Relaxed surfaces of CsLuTe2 (P63/mmc)

Miller indices refer to the conventional cell with roughly a = 4.4 Å, c = 17.6 Å. A slab's termination, or an adsorbate's site, needn't be the most stable one. Unless it was free, the lattice is the bulk crystal's, which may come from another functional.

A (0001) slab (4 Cs, 4 Lu and 8 Te atoms), relaxed in r2SCAN+rVV10:
16
Lattice="4.42 0 0 0 7.6557 0 0 0 34.0371" pbc="T T F"
Cs 2.21 6.361 8.551
Te 2.21 1.322 10.911
Te 0 5.065 10.961
Lu 0 0.028 12.579
Lu 2.21 3.805 12.629
Te 0 2.548 14.281
Te 2.21 6.386 14.251
Cs 2.21 1.279 17.033
Cs 0 5.107 17.004
Te 0 2.558 19.786
Te 2.21 6.376 19.757
Lu 0 7.633 21.408
Lu 2.21 3.856 21.458
Te 2.21 1.237 23.076
Te 0 5.15 23.126
Cs 0 2.533 25.486

A (10-10) slab (6 Cs, 6 Lu and 12 Te atoms), relaxed in r2SCAN+rVV10 with the first 8 atoms held:
24
Lattice="4.42 0 0 0 17.6571 0 0 0 29.1395" pbc="T T F"
Cs 2.21 4.414 13.294
Te 2.21 10.491 13.294
Te 2.21 15.994 13.294
Lu 0 0 14.57
Lu 0 8.829 14.57
Te 2.21 1.663 15.846
Te 2.21 7.166 15.846
Cs 2.21 13.243 15.846
Cs 2.21 13.243 8.003
Te 0 10.391 9.357
Te 0 16.094 9.357
Lu 2.21 9 10.839
Lu 2.21 17.486 10.839
Cs 0 13.243 11.917
Te 0 1.614 11.952
Te 0 7.215 11.952
Cs 0 4.414 17.222
Te 0 10.442 17.187
Te 0 16.044 17.187
Lu 2.21 0.171 18.301
Lu 2.21 8.658 18.301
Te 0 1.563 19.783
Te 0 7.266 19.783
Cs 2.21 4.414 21.136

A (10-12) slab (6 Cs, 6 Lu and 12 Te atoms), relaxed in r2SCAN+rVV10 with the first 10 atoms held:
24
Lattice="4.42 0 0 0 19.2453 0 0 0 27.0683" pbc="T T F"
Te 2.21 12.136 11.702
Te 0 15.695 11.854
Cs 2.21 8.597 12.949
Te 0 5.565 13.025
Lu 2.21 3.532 13.534
Lu 0 13.154 13.534
Te 0 1.499 14.043
Cs 2.21 17.712 14.119
Te 0 10.614 15.214
Te 2.21 14.173 15.366
Te 0 14.135 8.171
Cs 0 10.361 8.931
Te 2.21 7.05 9.386
Lu 2.21 14.5 10.038
Lu 0 5.229 10.167
Cs 0 0.092 10.354
Te 2.21 3.088 10.467
Te 2.21 3.975 16.601
Cs 0 6.972 16.714
Lu 0 1.835 16.902
Lu 2.21 11.809 17.03
Te 2.21 0.014 17.683
Cs 0 15.948 18.137
Te 0 12.174 18.898

A (0001) slab (8 Cs, 8 Lu and 16 Te atoms), relaxed in r2SCAN+rVV10 with the first 18 atoms held:
32
Lattice="4.42 0 0 0 7.6557 0 0 0 51.6942" pbc="T T F"
Cs 2.21 1.276 17.019
Cs 0 5.104 17.019
Te 0 2.552 19.77
Te 2.21 6.38 19.77
Lu 0 0 21.433
Lu 2.21 3.828 21.433
Te 2.21 1.276 23.096
Te 0 5.104 23.096
Cs 0 2.552 25.847
Cs 2.21 6.38 25.847
Te 2.21 1.276 28.598
Te 0 5.104 28.598
Lu 0 0 30.261
Lu 2.21 3.828 30.261
Te 0 2.552 31.924
Te 2.21 6.38 31.924
Cs 2.21 1.276 34.676
Cs 0 5.104 34.676
Cs 2.21 6.361 8.551
Te 2.21 1.322 10.911
Te 0 5.065 10.961
Lu 0 0.028 12.579
Lu 2.21 3.805 12.629
Te 0 2.548 14.281
Te 2.21 6.386 14.251
Te 0 2.558 37.443
Te 2.21 6.376 37.414
Lu 2.21 3.856 39.116
Lu 0 7.633 39.065
Te 2.21 1.237 40.733
Te 0 5.15 40.783
Cs 0 2.533 43.143

A (10-10) slab (10 Cs, 10 Lu and 20 Te atoms), relaxed in r2SCAN+rVV10 with the first 14 atoms held:
40
Lattice="4.42 0 0 0 17.6571 0 0 0 36.7953" pbc="T T F"
Te 2.21 1.663 15.846
Te 2.21 7.166 15.846
Cs 2.21 13.243 15.846
Cs 0 4.414 17.122
Te 0 10.491 17.122
Te 0 15.994 17.122
Lu 2.21 0 18.398
Lu 2.21 8.829 18.398
Te 0 1.663 19.674
Te 0 7.166 19.674
Cs 0 13.243 19.674
Cs 2.21 4.414 20.95
Te 2.21 10.491 20.95
Te 2.21 15.994 20.95
Cs 2.21 13.243 7.971
Te 0 10.481 9.398
Te 0 16.005 9.398
Lu 2.21 9.149 10.924
Lu 2.21 17.336 10.924
Te 0 1.516 11.92
Te 0 7.312 11.92
Cs 0 13.243 11.969
Cs 2.21 4.414 12.921
Te 2.21 10.586 13.437
Te 2.21 15.9 13.437
Lu 0 0.025 14.588
Lu 0 8.803 14.588
Lu 0 8.854 22.207
Lu 0 17.632 22.207
Te 2.21 1.757 23.359
Te 2.21 7.071 23.359
Cs 2.21 13.243 23.874
Cs 0 4.414 24.826
Te 0 10.345 24.876
Te 0 16.141 24.876
Lu 2.21 0.321 25.871
Lu 2.21 8.508 25.871
Te 0 1.652 27.397
Te 0 7.176 27.397
Cs 2.21 4.414 28.825

A (10-12) slab (10 Cs, 10 Lu and 20 Te atoms), relaxed in r2SCAN+rVV10 with the first 14 atoms held:
40
Lattice="4.42 0 0 0 19.2453 0 0 0 34.0922" pbc="T T F"
Te 0 1.499 14.043
Cs 2.21 17.712 14.119
Te 0 10.614 15.214
Te 2.21 14.173 15.366
Te 2.21 4.042 16.537
Cs 0 7.074 16.461
Lu 0 2.009 17.046
Lu 2.21 11.632 17.046
Cs 0 16.189 17.631
Te 2.21 19.221 17.555
Te 2.21 9.091 18.726
Te 0 12.65 18.878
Te 0 2.52 20.049
Cs 2.21 5.552 19.973
Te 0 14.08 8.255
Cs 0 10.332 8.92
Te 2.21 7.078 9.46
Lu 2.21 14.455 10.116
Lu 0 5.277 10.296
Cs 0 0.153 10.371
Te 2.21 3.14 10.489
Te 2.21 12.031 11.736
Te 0 15.774 11.878
Cs 2.21 8.606 12.919
Te 0 5.575 13.18
Lu 2.21 3.501 13.541
Lu 0 13.168 13.54
Lu 2.21 0.517 20.551
Lu 0 10.095 20.552
Te 0 17.689 20.912
Cs 2.21 14.657 21.173
Te 0 7.49 22.214
Te 2.21 11.232 22.356
Te 2.21 0.878 23.604
Cs 0 3.865 23.722
Lu 0 17.987 23.796
Lu 2.21 8.808 23.976
Te 2.21 16.186 24.632
Cs 0 12.931 25.172
Te 0 9.184 25.837
